Relaxed surfaces of CLa2Br2 (P-3m1)

Miller indices refer to the conventional cell with roughly a = 4.0 Å, c = 10.1 Å. A slab's termination, or an adsorbate's site, needn't be the most stable one. Unless it was free, the lattice is the bulk crystal's, which may come from another functional.

A (0001) slab (4 Br, 2 C and 4 La atoms), relaxed in r2SCAN+rVV10 with the first 4 atoms held:
10
Lattice="4.0405 0 0 -2.0203 3.4992 0 0 0 32.6536" pbc="T T F"
La 0 2.333 12.722
Br 2.02 1.166 14.708
Br 0 2.333 17.945
La 2.02 1.166 19.932
Br 0 2.333 7.819
La 2.02 1.166 9.808
C 0 0 11.265
C 0 0 21.389
La 0 2.333 22.846
Br 2.02 1.166 24.835

A (10-12) slab (12 Br, 6 C and 12 La atoms), relaxed in r2SCAN+rVV10 with the first 14 atoms held:
30
Lattice="4.0405 0 0 0 12.3083 0 0 0 32.2133" pbc="T T F"
Br 2.02 11.826 12.788
La 0 5.804 12.879
La 2.02 8.865 13.577
Br 0 2.843 13.669
C 2.02 6.34 14.667
Br 0 9.836 15.666
La 2.02 3.814 15.758
Br 2.02 0.854 16.547
La 0 6.875 16.456
C 0 4.35 17.546
Br 2.02 7.846 18.545
La 0 1.825 18.636
La 2.02 4.886 19.334
Br 0 11.172 19.426
Br 0 7.908 7.3
La 2.02 10.272 7.391
Br 0 0.14 7.636
C 2.02 10.096 9.548
La 2.02 7.758 10.147
La 0 10.979 10.634
Br 2.02 4.732 10.715
C 0 8.16 11.851
C 2.02 2.529 20.362
Br 0 5.957 21.498
La 2.02 12.019 21.579
La 0 2.931 22.067
C 0 0.593 22.665
Br 2.02 10.549 24.578
La 0 0.418 24.822
Br 2.02 2.781 24.913

A (0001) slab (6 Br, 3 C and 6 La atoms), relaxed in r2SCAN+rVV10 with the first 5 atoms held:
15
Lattice="4.0405 0 0 -2.0203 3.4992 0 0 0 42.7787" pbc="T T F"
Br 0 2.333 17.945
La 2.02 1.166 19.932
C 0 0 21.389
La 0 2.333 22.847
Br 2.02 1.166 24.834
Br 0 2.333 7.819
La 2.02 1.166 9.808
C 0 0 11.265
La 0 2.333 12.722
Br 2.02 1.166 14.708
Br 0 2.333 28.07
La 2.02 1.166 30.057
C 0 0 31.514
La 0 2.333 32.971
Br 2.02 1.166 34.96
